Relaxed crystal structures

TiFe6Al6 (Immm), relaxed in r2SCAN:
{"group": "Immm", "cell": {"a": 4.896, "b": 8.423, "c": 8.46}, "sites": [["Ti", "2a", 0, 0, 0], ["Fe", "4h", 0, 0.2584, 0.5], ["Fe", "8k", 0.25, 0.25, 0.25], ["Al", "4g", 0, 0.3275, 0], ["Al", "4i", 0, 0, 0.3402], ["Al", "4j", 0.5, 0, 0.1779]]}
